Hf5Si2N3 (R-3m)

Hf5Si2N3 was derived from Hf5Al2N3 (R-3m; itself a constructed crystal) by replacing Al by Si.

How was it computed?
Our DFT code relaxed the cell in r2SCAN, with our DFT code's soft PAW datasets, plane waves to 500 eV, Gaussian smearing of 0.1 eV. A copy was also relaxed with the machine-learned potential PET-OMat-S and N12 (VASP).

Computing times, on virtual CPUs of a shared AMD EPYC server
Method | k-points | One run
r2SCAN (our DFT code) | 12×12×12 | 2.3 min on 2 CPUs
N12 (VASP) | 12×12×12 | not given
r2SCAN (our DFT code, second run) | 12×12×12 | 83 s on 2 CPUs
PET-OMat-S | n/a | under 1 s on 1 CPU
One run is the wall time to compute the 10-atom cell from scratch, at fixed geometry with those k-points, plus any analysis of its bands, orbitals and charges, which differs between methods.

N12 is a nonseparable gradient functional of the Minnesota family, fitted to molecules and solids. The density of states is a broadened average over interpolated bands, and can be 20% or more from the value at the Fermi level itself.

Where are the atoms?
Trigonal, R-3m (No. 166, hexagonal axes), with a = 3.183 Å, c = 48.143 Å
N 3b (0, 0, 1/2), 6c (0, 0, 0.3599)
Si 6c (0, 0, 0.0972)
Hf 3a (0, 0, 0), 6c (0, 0, 0.1935), 6c (0, 0, 0.2787)

What does the calculation predict?
Formation energy (eV/atom): r2SCAN gives −1.319, PET-OMat-S gives −1.269, N12 gives −1.312
Volume per atom (Å³): r2SCAN gives 14.08, PET-OMat-S gives 14.25, N12 gives 13.60
Bulk modulus (GPa): PET-OMat-S gives 178
Density of states at E_F (states/eV per atom): r2SCAN gives 0.29, N12 gives 0.31

It has no band gap in r2SCAN, and the states at the Fermi level are mainly Hf d.

What is known of its stability?
At 0 K, PET-OMat-S finds no imaginary vibration in a supercell of 40 atoms.